Relaxed crystal structures

Ba2HgAs2 (Cmc21), relaxed in r2SCAN:
{"group": "Cmc2_1", "cell": {"a": 4.616, "b": 17.596, "c": 8.095}, "sites": [["Ba", "4a", 0, 0.2957, 0.54], ["Ba", "4a", 0, 0.465, 0.1976], ["Hg", "4a", 0, 0.0981, 0.3442], ["As", "4a", 0, 0.0632, -0.0039], ["As", "4a", 0, 0.3282, 0.9349]]}

Sr2ZnAs2 (Ibam), relaxed in r2SCAN:
{"group": "Ibam", "cell": {"a": 12.821, "b": 6.601, "c": 6.366}, "sites": [["Sr", "8j", 0.3605, 0.1954, 0], ["Zn", "4a", 0, 0, 0.25], ["As", "8j", 0.1127, 0.2115, 0]]}

Ba2CdAs2 (Cmc21), relaxed in r2SCANh:
{"group": "Cmc2_1", "cell": {"a": 4.61, "b": 17.486, "c": 8.135}, "sites": [["Ba", "4a", 0, 0.2957, 0.54], ["Ba", "4a", 0, 0.4615, 0.2024], ["Cd", "4a", 0, 0.094, 0.3503], ["As", "4a", 0, 0.0595, 0.0039], ["As", "4a", 0, 0.3292, 0.9298]]}
